Relaxed point defects in SbBi3O8 (P-1)

Each is one defect in a periodic cell, named by the atoms that it adds and removes. Nearby atoms may have rearranged, and its site needn't be the most stable one. Unless it was free, the lattice is the bulk crystal's, which may come from another functional.

Bi in place of one O atom (Bi16O39Sb5, charge +2, atomic moments summing to 0.9 μB), loosely relaxed in r2SCAN:
60
Lattice="-6.1439 5.1576 5.3294 8.6231 4.6907 -0.0172 -1.2837 8.6671 -5.3535" pbc="T T T"
Bi -1.58 9.368 -4.312
Bi 5.493 10.348 -3.921
O 4.803 14.028 -3.724
O 2.961 9.237 -3.638
O -1.735 7.039 -2.997
Bi 0.346 6.707 -2.662
O -1.914 10.829 -2.675
Bi 2.161 11.182 -2.675
O 2.452 6.571 -2.464
O 4.269 11.46 -2.503
O 6.606 8.593 -1.932
O 0.158 8.633 -1.828
O 1.78 13.189 -1.675
Bi 3.694 8.089 -1.499
Bi -3.037 8.026 -1.267
O 0.077 5.603 -0.885
O -4.44 10.081 -0.887
O -2.573 14.834 -0.873
O 6.824 5.695 -0.801
O 2.311 10.159 -0.693
O -2.79 6.114 -0.255
O 4.1 6.241 -0.29
Sb -1.518 4.661 -0.189
O -0.632 10.653 -0.25
Sb 5.239 4.67 -0.072
Bi -0.745 12.727 -0.098
Sb 2.592 13.939 -0.072
O 1.262 15.378 -0.08
O 2.02 7.779 0.025
Sb 0.68 9.223 0.013
O -2.946 12.232 -0.034
Sb -4.117 13.879 0.002
O -0.825 17.075 -0.015
O 2.033 1.581 0.134
O -0.124 3.199 0.197
O 3.912 12.489 0.184
O 5.625 8.407 0.676
O 3.709 3.849 0.775
O -0.861 8.184 0.767
O -5.639 12.889 0.832
O 1.239 12.808 0.903
Bi 2.444 6.022 1.13
Bi -2.821 10.49 1.292
Bi 4.102 10.599 1.266
O -0.971 5.244 1.705
O -5.301 9.999 1.694
O 1.244 9.864 1.835
O -1.132 12.024 2.022
Bi 0.549 3.796 2.144
O 3.593 7.221 2.412
O -3.142 7.26 2.429
Bi -2.903 2.718 2.685
Bi -1.061 7.266 2.667
Bi 0.909 11.78 2.699
O 0.995 6.976 2.815
O -5.664 7.028 3.007
O -1.478 9.2 3.456
O -3.63 4.611 3.625
Bi 2.36 8.325 3.835
Bi -4.281 8.338 4.025

Bi in place of one O atom (Bi16O39Sb5, charge +4, atomic moments summing to 0.9 μB), loosely relaxed in r2SCAN:
60
Lattice="-6.1439 5.1576 5.3294 8.6231 4.6907 -0.0172 -1.2837 8.6671 -5.3535" pbc="T T T"
O 0.628 7.924 -4.25
O 4.569 14.095 -3.71
O 2.715 9.437 -3.642
Bi 0.676 9.852 -3.088
O -1.598 6.734 -2.871
Bi 0.423 6.467 -2.628
O -2.298 11.084 -2.581
O 2.465 6.628 -2.481
O 4.754 11.279 -2.396
Bi 2.803 11.819 -2.326
O 6.606 8.687 -1.778
O 1.743 13.578 -1.784
O -0.042 8.376 -1.608
Bi -1.133 12.521 -1.378
Bi 1.781 3.234 -1.278
Bi 3.782 7.947 -1.326
Bi -2.549 7.897 -1.194
O 1.905 10.133 -1.13
O 6.611 5.764 -0.902
O -2.416 14.703 -0.914
O 0.233 5.53 -0.756
O -4.483 10.202 -0.845
O 3.87 6.119 -0.191
O -0.717 10.669 -0.2
O 3.658 12.368 -0.157
O 2.09 1.452 -0.125
Sb 5.103 4.619 -0.105
Sb -4.002 13.842 -0.094
Sb -1.357 4.594 0.034
O -2.58 6.135 -0.001
O -2.772 12.311 0.005
Sb 2.554 14.05 -0.018
O 1.396 15.638 -0.039
Sb 0.616 9.256 0.13
O -0.821 17.183 0.077
O -0.105 3.079 0.154
O 1.961 7.857 0.161
O 5.709 8.331 0.826
O 0.972 13.108 0.767
Bi -0.73 1.148 0.861
O 3.692 3.729 0.914
O -0.959 8.303 0.866
Bi -0.491 15.328 1.222
Bi 2.116 6.001 1.292
Bi -2.48 10.536 1.347
Bi 4.114 10.671 1.281
O -0.689 5.243 1.815
O -5.291 9.803 1.765
O 1.294 10.065 1.772
O -3.216 7.264 2.417
O 3.457 7.382 2.375
O -1.202 11.941 2.386
Bi -1.13 7.156 2.631
Bi 0.863 12.017 2.562
Bi -3.124 2.626 2.71
O 0.939 7.219 2.859
O 2.91 11.801 2.893
O -1.631 9.052 3.508
O -3.513 4.501 3.588
Bi 2.283 8.553 3.846

Sb in place of one Bi atom (Bi14O40Sb6, charge +2), loosely relaxed in r2SCAN:
60
Lattice="-6.1439 5.1576 5.3294 8.6231 4.6907 -0.0172 -1.2837 8.6671 -5.3535" pbc="T T T"
O 0.035 8.304 -4.34
Sb -0.717 10.223 -4.101
O 2.67 9.406 -3.639
O 4.553 13.929 -3.581
O 0.327 11.282 -2.901
O 6.852 11.304 -2.862
O -2.097 10.864 -2.684
Bi 2.423 11.334 -2.661
Bi 4.267 15.831 -2.719
Bi 0.263 6.685 -2.602
O 2.337 6.768 -2.596
O 4.45 11.149 -2.415
O -0.178 8.546 -1.695
O 6.565 8.551 -1.693
O 1.838 13.179 -1.748
Bi -1.001 12.465 -1.394
Bi -2.888 7.874 -1.309
Bi 3.7 7.956 -1.347
O 6.837 5.586 -0.86
O -4.465 10.123 -0.858
O 2.136 10.186 -0.892
O -2.553 14.781 -0.914
O 0.181 5.482 -0.841
O 2.042 1.652 -0.15
O 3.954 6.118 -0.195
O -2.655 6.085 -0.063
O -0.72 10.747 -0.125
Sb -4.098 13.925 -0.064
O 1.337 15.458 -0.11
Sb -1.381 4.591 0.036
Sb 5.273 4.643 -0.035
Sb 0.591 9.26 0.002
O -2.858 12.352 0
Sb 2.554 13.912 -0.02
O -0.028 3.04 0.117
O 1.871 7.761 0.073
O 3.854 12.43 0.086
O -0.838 16.997 0.055
O -0.974 8.329 0.848
O 3.739 3.705 0.855
O 5.729 8.335 0.908
O 0.994 13.019 0.858
Bi -0.55 15.197 1.228
Bi 2.184 5.975 1.3
Bi -2.542 10.604 1.291
Bi 4.08 10.625 1.268
O -5.359 9.987 1.731
O 1.263 9.975 1.735
O -0.695 5.241 1.788
O 3.481 7.285 2.417
O -1.256 11.943 2.398
O -3.198 7.193 2.457
Bi -1.105 7.208 2.631
Bi 0.826 11.862 2.656
O 2.915 11.859 2.819
O 0.962 7.138 2.873
O -1.577 9.085 3.56
O -3.612 4.376 3.716
Bi -4.369 8.55 3.805
Bi 2.25 8.53 3.947

Sb in place of one Bi atom (Bi14O40Sb6, charge -2), loosely relaxed in r2SCAN:
60
Lattice="-6.1439 5.1576 5.3294 8.6231 4.6907 -0.0172 -1.2837 8.6671 -5.3535" pbc="T T T"
Sb -1.037 10.228 -4.017
O 2.704 9.369 -3.636
O 4.68 13.83 -3.577
O 0.268 11.338 -2.925
O 6.878 11.36 -2.941
Bi 0.33 6.658 -2.68
Bi 2.336 11.275 -2.707
Bi 4.262 15.937 -2.699
O -2.097 11.202 -2.553
O 2.416 6.59 -2.456
O 4.399 11.135 -2.45
O 6.651 8.625 -1.857
O -0.098 8.531 -1.752
O 1.948 13.181 -1.78
Bi 1.737 3.336 -1.355
Bi -3.004 7.94 -1.439
Bi -0.967 12.539 -1.364
Bi 3.755 7.897 -1.299
O 6.783 5.61 -0.878
O 2.129 10.155 -0.906
O -2.597 14.796 -0.898
O 0.165 5.574 -0.849
O -4.453 10.072 -0.681
O 3.998 6.131 -0.064
O -2.639 6.196 -0.134
O -0.705 10.752 -0.146
Sb -4.163 13.89 -0.06
O 1.279 15.326 -0.146
O 2.01 1.613 -0.021
Sb 5.303 4.618 0.031
Sb -1.416 4.663 -0.043
Sb 0.588 9.256 -0.024
O -2.832 12.378 -0.013
Sb 2.602 13.851 0.011
O -0.868 16.912 0.031
O -0.08 3.171 0.145
O 1.873 7.757 0.077
O 3.835 12.324 0.071
O 5.644 8.445 0.654
O 3.729 3.691 0.835
O -5.601 12.803 0.794
O 1.029 12.907 0.809
O -0.961 8.379 0.864
Bi -2.589 10.602 1.229
Bi 4.198 10.576 1.337
Bi -0.534 15.167 1.276
Bi 2.139 6.021 1.364
O -0.773 5.336 1.745
O 1.287 9.965 1.713
O -5.45 9.853 1.839
O -3.208 7.341 2.411
O 3.327 7.376 2.439
O -1.235 11.915 2.391
Bi 0.848 11.841 2.638
Bi -1.132 7.25 2.665
O 0.918 7.205 2.885
O 2.925 11.796 2.899
O -3.666 4.686 3.592
O -1.57 9.124 3.605
Bi 2.321 8.503 4.042

Sb in place of one Bi atom (Bi14O40Sb6, charge +1, atomic moments summing to 0.8 μB), loosely relaxed in r2SCAN:
60
Lattice="-6.1439 5.1576 5.3294 8.6231 4.6907 -0.0172 -1.2837 8.6671 -5.3535" pbc="T T T"
Sb -0.951 10.28 -4.039
O 2.694 9.404 -3.621
O 4.664 14.008 -3.603
O -1.744 6.657 -2.887
O 0.239 11.332 -2.909
Bi 0.325 6.655 -2.679
Bi 2.354 11.303 -2.685
O -2.216 11.151 -2.567
O 2.402 6.616 -2.471
O 4.411 11.229 -2.465
O -0.123 8.536 -1.757
O 1.858 13.177 -1.78
O 6.575 8.572 -1.746
Bi -2.905 7.895 -1.359
Bi 3.718 7.923 -1.336
Bi -0.992 12.532 -1.305
O 0.179 5.499 -0.882
O 6.837 5.589 -0.875
O -4.512 10.152 -0.877
O 2.125 10.192 -0.897
O -2.599 14.783 -0.888
O 1.932 1.525 -0.071
O -2.679 6.113 -0.114
O 3.984 6.139 -0.121
O -0.725 10.73 -0.143
O 1.265 15.38 -0.136
Sb -1.394 4.639 -0.003
Sb 5.285 4.657 -0.012
Sb 0.587 9.252 -0.02
Sb -4.131 13.84 -0.023
Sb 2.556 13.896 -0.035
O -0.058 3.132 0.136
O 1.882 7.771 0.086
O -2.821 12.347 0.056
O 3.862 12.427 0.069
O -0.849 16.993 0.069
O 3.738 3.71 0.848
O 5.712 8.36 0.845
O -5.702 12.945 0.843
O 1.002 12.962 0.825
O -0.963 8.331 0.851
Bi 2.155 5.997 1.326
Bi -2.539 10.563 1.307
Bi 4.1 10.637 1.276
Bi -0.569 15.203 1.283
O -0.695 5.321 1.741
O -5.368 9.913 1.734
O 1.275 9.974 1.715
O 3.461 7.312 2.433
O -1.241 11.903 2.412
O -3.205 7.242 2.451
Bi 5.535 7.243 2.634
Bi 0.835 11.853 2.637
Bi -1.116 7.219 2.656
O 0.958 7.177 2.888
O 2.917 11.839 2.851
O -3.507 4.457 3.588
O -1.566 9.109 3.573
Bi -4.384 8.495 3.906
Bi 2.269 8.511 4.013

Sb in place of one Bi atom (Bi14O40Sb6, charge -1, atomic moments summing to 0.9 μB), loosely relaxed in r2SCAN:
60
Lattice="-6.1439 5.1576 5.3294 8.6231 4.6907 -0.0172 -1.2837 8.6671 -5.3535" pbc="T T T"
Sb -1.042 10.213 -4.029
O 2.701 9.377 -3.618
O 4.641 13.92 -3.583
O -1.746 6.663 -2.909
O 0.236 11.332 -2.935
Bi 0.332 6.654 -2.685
Bi 2.318 11.283 -2.704
O -2.172 11.211 -2.551
O 2.416 6.594 -2.457
O 4.388 11.185 -2.462
O -0.093 8.523 -1.751
O 6.619 8.605 -1.812
O 1.906 13.177 -1.781
Bi -2.967 7.92 -1.411
Bi -0.979 12.537 -1.357
Bi 3.732 7.909 -1.32
O 0.175 5.55 -0.862
O 6.788 5.608 -0.881
O 2.125 10.176 -0.901
O -2.584 14.797 -0.886
O -4.49 10.111 -0.775
O -0.715 10.741 -0.155
O 1.994 1.558 -0.052
O 3.984 6.138 -0.088
O -2.654 6.154 -0.135
O 1.257 15.344 -0.145
Sb -1.393 4.646 -0.024
Sb 5.287 4.641 0.012
Sb 0.587 9.255 -0.022
O -2.815 12.372 0.019
Sb -4.141 13.868 -0.041
Sb 2.579 13.873 -0.011
O -0.066 3.153 0.144
O 1.885 7.77 0.09
O 3.852 12.373 0.073
O -0.859 16.959 0.061
O 5.681 8.415 0.744
O 3.726 3.694 0.833
O -5.605 12.809 0.793
O 1.021 12.93 0.818
O -0.96 8.358 0.861
Bi -2.561 10.591 1.257
Bi 4.164 10.601 1.311
Bi -0.556 15.184 1.284
Bi 2.147 6.017 1.355
O -0.727 5.34 1.742
O 1.278 9.972 1.714
O -5.421 9.874 1.792
O -3.198 7.298 2.424
O 3.386 7.355 2.448
O -1.236 11.913 2.394
Bi 5.542 7.268 2.647
Bi 0.847 11.847 2.64
Bi -1.117 7.24 2.665
O 0.943 7.209 2.893
O 2.927 11.802 2.884
O -3.576 4.589 3.579
O -1.569 9.118 3.591
Bi -4.39 8.473 3.972
Bi 2.305 8.512 4.049

Sb in place of one O atom (Bi15O39Sb6, charge +1), loosely relaxed in r2SCAN:
60
Lattice="-6.1439 5.1576 5.3294 8.6231 4.6907 -0.0172 -1.2837 8.6671 -5.3535" pbc="T T T"
Bi -1.737 9.106 -4.243
Bi 5.541 10.222 -3.93
O 4.816 14.041 -3.68
O 2.961 9.282 -3.629
O -1.726 7.03 -2.942
O -1.321 10.869 -2.802
Bi 0.363 6.711 -2.595
Bi 2.268 11.159 -2.567
Bi -4.073 11.551 -2.568
O 2.432 6.491 -2.443
O 4.345 11.377 -2.432
O 6.512 8.687 -1.944
O 0.218 8.637 -1.757
O 1.744 13.27 -1.708
Bi 3.723 7.948 -1.363
Bi -3.135 8.056 -1.203
O 6.776 5.636 -0.871
Bi -0.708 12.645 -0.881
O -2.535 14.856 -0.853
O 0.053 5.591 -0.85
O -4.516 10.132 -0.786
O 2.301 10.18 -0.561
O -2.797 6.189 -0.179
O 4.06 6.169 -0.198
Sb 5.228 4.627 -0.072
Sb -1.567 4.687 -0.131
O -0.612 10.691 -0.066
O -2.787 12.34 -0.064
O 1.268 15.48 -0.062
O -0.37 3.074 -0.05
Sb -4.109 13.96 0.046
Sb 2.519 13.983 -0.037
O 1.952 1.756 0.146
Sb 0.699 9.176 0.087
O 3.76 12.446 0.142
O -0.767 17.11 0.086
O 1.995 7.715 0.155
O 5.52 8.469 0.654
O -0.902 8.234 0.804
O 0.914 12.944 0.772
O 3.81 3.821 0.922
O -5.569 12.897 0.896
Bi 4.038 10.522 1.207
Sb 1.023 3.228 1.298
Bi -2.549 10.585 1.259
Bi 2.49 5.989 1.417
O -0.884 5.179 1.718
O -5.511 9.869 1.841
O 1.216 9.883 1.884
O -3.185 7.276 2.316
O -1.244 11.919 2.342
O 3.691 7.378 2.491
Bi -1.077 7.152 2.615
Bi 0.808 11.855 2.641
O 2.878 11.791 2.814
O 1 7.074 2.884
O -1.552 9.06 3.512
Bi -4.377 8.542 3.572
O -3.663 4.766 3.723
Bi 2.368 8.455 3.831

Sb in place of one O atom (Bi15O39Sb6, charge +3), loosely relaxed in r2SCAN:
60
Lattice="-6.1439 5.1576 5.3294 8.6231 4.6907 -0.0172 -1.2837 8.6671 -5.3535" pbc="T T T"
Bi -1.273 9.304 -4.117
Bi 5.437 10.34 -3.92
O 4.801 14.063 -3.657
O 2.932 9.254 -3.641
O -1.728 7.043 -3.039
Bi 0.353 6.652 -2.673
Bi 2.103 11.238 -2.706
O -2.127 11.13 -2.575
O 2.451 6.556 -2.473
O 4.235 11.483 -2.52
O 6.567 8.528 -1.878
O 0.091 8.648 -1.915
O 1.776 13.19 -1.646
Bi 3.654 8.107 -1.542
Bi -3.058 8.01 -1.282
O 0.06 5.567 -0.909
O -4.452 10.12 -0.944
O -2.554 14.825 -0.893
O 6.935 5.652 -0.744
O 2.289 10.142 -0.736
O -2.827 6.072 -0.284
O 4.137 6.288 -0.259
O -0.635 10.644 -0.291
Sb -1.534 4.649 -0.193
Bi -0.655 12.73 -0.158
Sb 5.287 4.72 -0.052
O 1.943 7.728 -0.064
Sb 2.589 13.946 -0.059
O 1.244 15.368 -0.075
Sb 0.67 9.22 -0.017
O -2.884 12.234 0.033
Sb -4.056 13.826 -0.02
O -0.86 17.051 -0.021
O 2.014 1.484 0.08
O 3.93 12.512 0.183
O -0.08 3.254 0.308
O 3.73 3.877 0.749
O -0.881 8.204 0.752
O 5.67 8.396 0.799
O -5.662 12.9 0.814
O 1.265 12.79 0.939
Bi 2.42 5.984 1.093
Bi -2.69 10.49 1.323
Bi 4.077 10.62 1.264
O -0.942 5.305 1.667
O -5.29 9.986 1.679
O 1.26 9.844 1.813
O -1.106 11.996 2.025
Sb 0.333 3.887 2.148
O 3.557 7.226 2.384
O -3.133 7.246 2.456
Bi -2.987 2.615 2.635
Bi -1.055 7.324 2.683
Bi 0.907 11.735 2.731
O 0.99 6.992 2.797
O -5.656 7.039 3.005
O -1.441 9.267 3.449
O -3.493 4.46 3.581
Bi 2.306 8.323 3.856
Bi -4.28 8.326 4.04

Sb in place of one O atom (Bi15O39Sb6, charge +5), loosely relaxed in r2SCAN:
60
Lattice="-6.1439 5.1576 5.3294 8.6231 4.6907 -0.0172 -1.2837 8.6671 -5.3535" pbc="T T T"
Bi -1.46 9.229 -4.244
Bi 5.64 10.289 -3.971
O 4.76 14.054 -3.674
O 2.722 9.427 -3.574
O -1.68 6.975 -2.987
Bi 0.389 6.676 -2.65
Bi 2.452 11.345 -2.666
O -2.138 11.096 -2.565
O 2.464 6.579 -2.406
O 4.47 11.393 -2.448
O 6.569 8.59 -1.899
O -0.01 8.598 -1.833
O 1.85 13.161 -1.781
Bi 3.734 8.06 -1.477
Bi -2.867 8.01 -1.17
O 0.111 5.563 -0.883
O -4.42 10.125 -0.947
O 2.118 10.265 -0.893
O 6.883 5.675 -0.811
O -2.585 14.823 -0.839
O 4.081 6.21 -0.261
Sb -1.496 4.639 -0.178
O -2.729 6.111 -0.154
O -0.793 10.606 -0.216
Bi -0.802 12.697 -0.198
O 1.289 15.35 -0.19
Sb 5.291 4.691 -0.06
Sb 2.635 13.937 -0.073
O 1.905 1.506 0.046
O 2.01 7.872 0.004
Sb 0.587 9.239 -0.034
Sb -4.169 13.891 -0.027
O 3.932 12.477 0.121
O -0.713 17.147 0.071
O -0.124 3.176 0.237
O -2.965 12.331 0.184
O 3.749 3.741 0.818
O -0.904 8.165 0.791
O 5.669 8.381 0.772
O -5.707 12.912 0.826
O 1.196 12.88 0.861
Bi 2.307 6.05 1.072
Bi 4.114 10.62 1.294
Bi -2.737 10.488 1.372
O -0.823 5.198 1.709
O 1.269 9.918 1.728
O -5.271 9.999 1.675
O -1.132 12.046 2.037
Sb 0.419 3.702 2.067
O 3.554 7.197 2.359
O -3.147 7.214 2.471
Bi -2.994 2.613 2.622
Bi -1.07 7.243 2.696
Bi 0.899 11.795 2.668
O 0.99 7.013 2.796
O 2.952 11.776 2.916
O -1.474 9.17 3.514
O -3.534 4.462 3.567
Bi 2.356 8.359 3.77
Bi -4.32 8.345 4.013

Sb in place of one O atom (Bi15O39Sb6, charge +7), loosely relaxed in r2SCAN:
60
Lattice="-6.1439 5.1576 5.3294 8.6231 4.6907 -0.0172 -1.2837 8.6671 -5.3535" pbc="T T T"
Bi -0.963 10.132 -3.958
Bi 5.576 10.1 -3.967
O 2.702 9.282 -3.594
O 4.755 14.052 -3.545
O -1.624 6.658 -2.915
O 0.301 11.538 -2.856
Bi 0.44 6.828 -2.713
Bi 2.351 11.178 -2.705
O -2.31 11.193 -2.401
O 4.431 11.195 -2.434
O 2.415 6.51 -1.991
Sb 1.087 14.468 -1.941
O 6.563 8.635 -1.797
O -0.005 8.642 -1.71
Bi -2.742 7.912 -1.458
O 2.381 13.096 -1.508
Bi 3.911 8.084 -1.39
Bi -1.163 12.444 -1.148
O 0.171 5.658 -0.926
O -2.495 14.602 -0.911
O 6.969 5.559 -0.818
O 2.172 10.393 -0.747
O -2.561 6.161 -0.156
O 4.217 6.228 -0.153
O 1.479 15.16 -0.176
Sb -1.3 4.648 -0.052
Sb -4.108 13.767 -0.06
O -0.04 3.139 0.017
O -0.745 10.692 0.001
Sb 5.335 4.624 0.057
Sb 0.677 9.329 0.063
O -2.927 12.182 0.142
O 4.198 12.631 0.136
O -0.681 17.072 0.133
O 2.105 8.008 0.246
Bi 2.055 5.933 0.298
Sb 2.604 13.561 0.615
O 5.673 8.474 0.721
O 0.832 12.858 0.835
O -5.71 12.958 0.783
O 3.787 3.742 0.918
O -0.838 8.327 0.928
Bi 4.27 10.634 1.115
Bi -2.422 10.405 1.531
O -5.068 10.182 1.647
O -0.6 5.295 1.713
O 1.306 9.965 1.92
Bi 5.577 7.342 2.426
O -1.248 11.953 2.441
O 2.865 12.325 2.405
O 3.489 7.045 2.481
O -3.156 7.149 2.478
Bi -1.092 7.128 2.644
Bi 0.795 11.87 2.724
O 1.04 7.178 3.059
O -3.547 4.371 3.535
O -1.451 9.043 3.619
Bi -4.278 8.35 3.949
Bi 2.2 8.937 3.993
O -4.143 6.575 5.104

Sb in place of one O atom (Bi15O39Sb6, charge -1), loosely relaxed in r2SCAN:
60
Lattice="-6.1439 5.1576 5.3294 8.6231 4.6907 -0.0172 -1.2837 8.6671 -5.3535" pbc="T T T"
Bi -1.656 9.079 -4.285
Bi 5.477 10.237 -3.969
O 4.879 13.982 -3.691
O 2.903 9.176 -3.446
O -1.714 7.073 -2.967
O -1.429 10.725 -2.814
Bi 0.375 6.659 -2.629
Bi 2.189 11.155 -2.587
Bi -4.03 11.53 -2.569
O 2.433 6.397 -2.382
O 4.31 11.352 -2.431
O 6.491 8.656 -1.968
O 0.285 8.605 -1.811
O 1.739 13.321 -1.73
Bi 3.653 7.948 -1.364
Bi -3.155 8.035 -1.225
O 6.771 5.636 -0.88
O 0.001 5.594 -0.833
O -4.503 10.086 -0.802
Bi -0.778 12.725 -0.764
O 2.286 10.149 -0.577
O -2.256 14.71 -0.516
Sb -1.584 4.608 -0.183
O -0.309 2.992 -0.107
Sb 5.233 4.647 -0.068
O -2.727 6.19 -0.099
O 4.101 6.212 -0.124
O -0.592 10.712 -0.066
O 1.251 15.493 -0.071
O -2.789 12.224 0.003
O 3.672 12.394 0.045
Sb 2.508 14.001 -0.049
O -0.774 17.099 0.027
O 2.138 1.678 0.112
Sb 0.683 9.168 0.058
Sb -4.005 13.91 0.114
O 1.973 7.69 0.161
O 5.537 8.435 0.66
O -0.917 8.326 0.766
O -5.513 12.827 0.844
O 0.89 12.965 0.775
O 3.839 3.8 0.927
Bi -2.453 10.417 1.346
Bi 4.048 10.612 1.264
Sb 0.743 3.409 1.484
Bi 2.523 5.989 1.461
O -0.739 4.779 1.678
O -5.561 9.856 1.823
O 1.217 9.877 1.872
O -3.349 7.504 2.214
O -1.238 11.896 2.342
O 3.746 7.393 2.499
Bi -1.117 7.117 2.637
Bi 0.81 11.834 2.636
O 1.103 7.093 2.838
O 2.857 11.803 2.842
O -1.616 9.131 3.541
O -3.368 4.856 3.654
Bi -4.312 8.442 3.815
Bi 2.348 8.444 3.793

Sb in place of one O atom (Bi15O39Sb6, charge -3), loosely relaxed in r2SCAN:
60
Lattice="-6.1439 5.1576 5.3294 8.6231 4.6907 -0.0172 -1.2837 8.6671 -5.3535" pbc="T T T"
Bi 5.446 10.31 -4.022
Bi -1.102 9.247 -3.823
O 4.923 14.005 -3.702
O 2.812 9.149 -3.473
O 6.722 11.84 -3.109
Bi 2.063 11.205 -2.729
Bi -4.015 11.536 -2.597
Bi 0.338 6.471 -2.503
O -1.111 11.303 -2.517
O 4.183 11.373 -2.539
O 2.517 6.412 -2.431
O 6.558 8.63 -1.978
O 0.078 8.853 -1.951
O 1.678 13.296 -1.722
Bi 3.653 8.003 -1.527
Bi -3.217 8.062 -1.411
O 6.855 5.541 -0.978
O -4.581 10.078 -0.918
O 2.213 10.194 -0.713
Bi -0.814 12.685 -0.718
O -2.442 14.712 -0.595
O 0.108 5.213 -0.491
O -2.772 6.177 -0.286
Sb -1.714 4.563 -0.159
O 4.244 6.353 -0.174
O -0.948 16.971 -0.181
Sb 5.314 4.737 -0.058
O 1.877 7.677 -0.08
Sb 0.642 9.221 -0.045
O -2.891 12.171 -0.024
O 3.714 12.359 -0.027
Sb 2.532 13.938 -0.039
O 1.285 15.456 -0.007
O -0.621 10.735 0.051
Sb -4.066 13.842 0.076
O 2.104 1.623 0.159
O -0.582 2.873 0.237
O -0.865 8.238 0.651
O 5.377 8.535 0.705
O 3.816 3.899 0.823
O 1.023 12.886 0.806
O -5.611 12.879 0.873
Bi 4.037 10.6 1.212
Sb 0.628 3.899 1.369
Bi 2.646 6.141 1.399
Bi -2.512 10.401 1.409
O -1.006 4.935 1.807
O -5.331 9.704 1.753
O 1.282 9.851 1.781
O -1.214 11.975 2.245
O -3.268 7.357 2.254
O 3.763 7.538 2.507
Bi 0.833 11.782 2.601
Bi -0.993 7.263 2.707
O 1.234 7.13 2.831
O 2.88 11.724 2.928
O -1.674 9.303 3.502
O -3.515 4.764 3.665
Bi -4.259 8.338 3.82
Bi 2.384 8.499 3.951

Sb in place of one O atom (Bi15O39Sb6, charge +2, atomic moments summing to 0.9 μB), loosely relaxed in r2SCAN:
60
Lattice="-6.1439 5.1576 5.3294 8.6231 4.6907 -0.0172 -1.2837 8.6671 -5.3535" pbc="T T T"
Bi -1.782 9.028 -4.262
Bi 5.606 10.205 -3.938
O 4.768 14.009 -3.692
O 2.854 9.352 -3.595
O -1.708 6.999 -2.944
O -1.439 10.8 -2.828
Bi 0.385 6.738 -2.593
Bi 2.405 11.265 -2.554
Bi -4.094 11.481 -2.599
O 2.444 6.545 -2.427
O 4.445 11.378 -2.408
O 6.579 8.7 -1.935
O 0.117 8.642 -1.755
O 1.777 13.232 -1.717
Bi 3.766 7.965 -1.329
Bi -3.037 8.052 -1.13
O 6.757 5.671 -0.859
Bi -0.757 12.685 -0.865
O 0.096 5.63 -0.838
O -4.494 10.111 -0.77
O -2.557 14.854 -0.848
O 2.228 10.217 -0.656
O 4.003 6.141 -0.194
O -0.23 3.138 -0.064
Sb 5.214 4.626 -0.08
Sb -1.509 4.69 -0.111
O -2.75 6.184 -0.129
O -0.661 10.722 -0.072
O 1.277 15.442 -0.099
O -2.793 12.387 -0.008
Sb -4.145 13.967 0.031
Sb 2.551 13.957 -0.021
O 1.918 1.703 0.138
O 1.984 7.778 0.145
Sb 0.648 9.213 0.056
O 3.781 12.413 0.127
O -0.764 17.109 0.085
O 5.577 8.436 0.639
O -0.931 8.253 0.808
O 0.918 12.959 0.771
O 3.781 3.749 0.885
O -5.575 12.867 0.875
Bi 2.353 6.014 1.341
Bi 4.094 10.538 1.266
Bi -2.557 10.608 1.296
Sb 1.074 3.078 1.381
O -0.846 5.188 1.737
O 1.22 9.909 1.838
O -5.493 9.873 1.852
O -3.202 7.284 2.346
O 3.65 7.3 2.448
O -1.24 11.956 2.358
Bi -1.098 7.159 2.623
Bi 0.812 11.857 2.635
O 2.88 11.798 2.806
O 0.984 7.074 2.871
O -1.544 9.079 3.501
Bi -4.441 8.59 3.586
O -3.683 4.741 3.695
Bi 2.402 8.429 3.797

Sb in place of one O atom (Bi15O39Sb6, charge +4, atomic moments summing to 0.9 μB), loosely relaxed in r2SCAN:
60
Lattice="-6.1439 5.1576 5.3294 8.6231 4.6907 -0.0172 -1.2837 8.6671 -5.3535" pbc="T T T"
Bi -1.449 9.279 -4.243
Bi 5.548 10.32 -3.947
O 4.779 14.067 -3.675
O 2.826 9.312 -3.603
O -1.709 6.993 -2.992
Bi 0.368 6.675 -2.662
Bi 2.278 11.29 -2.685
O -2.121 11.093 -2.585
O 4.354 11.434 -2.484
O 2.456 6.568 -2.434
O 6.566 8.57 -1.893
O 0.05 8.612 -1.847
O 1.836 13.219 -1.736
Bi 3.68 8.088 -1.499
Bi -2.955 8.003 -1.227
O 0.093 5.557 -0.896
O -4.423 10.13 -0.942
O -2.577 14.834 -0.852
O 6.898 5.69 -0.78
O 2.213 10.186 -0.788
O 4.103 6.246 -0.266
Sb -1.51 4.646 -0.186
O -2.77 6.098 -0.201
O -0.721 10.616 -0.232
Bi -0.747 12.707 -0.182
Sb 5.282 4.705 -0.068
Sb 2.615 13.952 -0.071
O 1.267 15.368 -0.137
O 1.99 7.798 0.005
Sb 0.627 9.218 -0.014
Sb -4.13 13.859 -0.018
O -0.748 17.139 0.05
O 1.957 1.504 0.064
O -2.932 12.28 0.103
O 3.927 12.498 0.149
O -0.106 3.196 0.262
O 3.742 3.808 0.756
O -0.893 8.164 0.776
O 5.677 8.383 0.785
O -5.697 12.906 0.817
O 1.222 12.843 0.882
Bi 2.371 6.005 1.094
Bi 4.09 10.627 1.276
Bi -2.719 10.487 1.35
O -0.869 5.23 1.698
O -5.282 10 1.673
O 1.253 9.878 1.787
O -1.126 12.035 2.027
Sb 0.396 3.77 2.093
O 3.565 7.21 2.372
O -3.141 7.224 2.465
Bi -2.985 2.621 2.634
Bi -1.061 7.268 2.689
Bi 0.9 11.778 2.685
O 0.993 6.992 2.808
O -5.667 7.071 2.963
O -1.435 9.213 3.468
O -3.516 4.466 3.572
Bi 2.34 8.343 3.798
Bi -4.293 8.338 4.025
